Relaxed crystal structures

FeGaN2 (Pna21), relaxed in r2SCAN+rVV10:
{"group": "Pna2_1", "cell": {"a": 5.479, "b": 6.365, "c": 5.182}, "sites": [["Fe", "4a", 0.082, 0.126, 0], ["Ga", "4a", 0.0833, 0.6249, -0.0012], ["N", "4a", 0.0835, 0.1256, 0.3737], ["N", "4a", 0.0846, 0.6245, 0.3754]]}

Fe2Ga7N9 (P31m), relaxed in r2SCAN+rVV10:
{"group": "P31m", "cell": {"a": 5.487, "c": 7.802}, "sites": [["Fe", "2b", "1/3", "2/3", 0], ["Ga", "1a", 0, 0, 0.0037], ["Ga", "3c", 0.3338, 0, 0.3347], ["Ga", "3c", 0.666, 0, 0.6674], ["N", "1a", 0, 0, 0.2518], ["N", "2b", "1/3", "2/3", 0.2532], ["N", "3c", 0.3328, 0, 0.5848], ["N", "3c", 0.6661, 0, 0.9174]]}

FeGa4N5 (C2), relaxed in r2SCAN+rVV10:
{"group": "C2", "cell": {"a": 10.011, "b": 4.487, "c": 10.059, "beta": 89.93}, "sites": [["Fe", "4c", 0.1509, 0, 0.0476], ["Ga", "4c", 0.4503, 0.0025, 0.1505], ["Ga", "4c", 0.7491, 0.0002, 0.2505], ["Ga", "4c", 0.05, 0.0014, 0.3498], ["Ga", "4c", 0.3501, 0.0012, 0.45], ["N", "2a", 0, 0.752, 0], ["N", "4c", 0.2994, 0.7517, 0.1007], ["N", "4c", 0.5994, 0.7518, 0.2006], ["N", "4c", 0.8997, 0.7517, 0.3002], ["N", "4c", 0.2, 0.7514, 0.4003], ["N", "2b", 0, 0.2508, 0.5]]}

Cu2FeGaS4 (C2), relaxed in r2SCAN+rVV10:
{"group": "C2", "cell": {"a": 11.69, "b": 5.262, "c": 10.528, "beta": 116.6}, "sites": [["Fe", "4c", 0.8736, 0, 0.0604], ["Cu", "4c", 0.6246, 0.0042, 0.1846], ["Cu", "4c", 0.3748, 0.0151, 0.3101], ["Ga", "4c", 0.1243, 0.0156, 0.4358], ["S", "2a", 0, 0.7598, 0], ["S", "4c", 0.7484, 0.7555, 0.1207], ["S", "4c", 0.498, 0.758, 0.2471], ["S", "4c", 0.2492, 0.76, 0.3726], ["S", "2b", 0, 0.7609, 0.5]]}

La2FeGaN4 (C2), relaxed in r2SCAN+rVV10:
{"group": "C2", "cell": {"a": 9.071, "b": 5.651, "c": 11.331, "beta": 128.31}, "sites": [["Fe", "4c", 0.8745, 0, 0.0614], ["La", "4c", 0.6208, -0.0005, 0.1847], ["La", "4c", 0.3707, -0.0027, 0.3098], ["Ga", "4c", 0.1263, -0.0046, 0.4389], ["N", "2a", 0, 0.8292, 0], ["N", "4c", 0.7529, 0.7492, 0.087], ["N", "4c", 0.5057, 0.6793, 0.2522], ["N", "4c", 0.2481, 0.7435, 0.4072], ["N", "2b", 0, 0.8129, 0.5]]}

FeGa4N5 (C2), relaxed in r2SCAN:
{"group": "C2", "cell": {"a": 10.034, "b": 4.497, "c": 10.081, "beta": 89.94}, "sites": [["Fe", "4c", 0.1509, 0, 0.0477], ["Ga", "4c", 0.4503, 0.0026, 0.1506], ["Ga", "4c", 0.7491, 0.0003, 0.2506], ["Ga", "4c", 0.05, 0.0016, 0.3498], ["Ga", "4c", 0.3501, 0.0013, 0.4501], ["N", "2a", 0, 0.7519, 0], ["N", "4c", 0.2995, 0.7517, 0.1007], ["N", "4c", 0.5995, 0.752, 0.2007], ["N", "4c", 0.8997, 0.7518, 0.3003], ["N", "4c", 0.2, 0.7516, 0.4003], ["N", "2b", 0, 0.251, 0.5]]}

FeGa4N5 (Cmc21), relaxed in r2SCAN+rVV10:
{"group": "Cmc2_1", "cell": {"a": 3.171, "b": 27.542, "c": 5.174}, "sites": [["Fe", "4a", 0, 0.467, 0], ["Ga", "4a", 0, 0.0668, -0.0004], ["Ga", "4a", 0, 0.2667, 0.0029], ["Ga", "4a", 0, 0.6668, 0.0028], ["Ga", "4a", 0, 0.8667, 0.0026], ["N", "4a", 0, 0.4661, 0.3739], ["N", "4a", 0, 0.0667, 0.3772], ["N", "4a", 0, 0.2667, 0.3795], ["N", "4a", 0, 0.6668, 0.3793], ["N", "4a", 0, 0.8664, 0.379]]}

FeGa4N5 (I-4m2), relaxed in r2SCAN+rVV10:
{"group": "I-4m2", "cell": {"a": 3.167, "c": 22.49}, "sites": [["Fe", "2a", 0, 0, 0], ["Ga", "4e", 0, 0, 0.2], ["Ga", "4e", 0, 0, 0.4002], ["N", "4f", 0, 0.5, 0.05], ["N", "4f", 0, 0.5, 0.6501], ["N", "2c", 0, 0.5, 0.25]]}
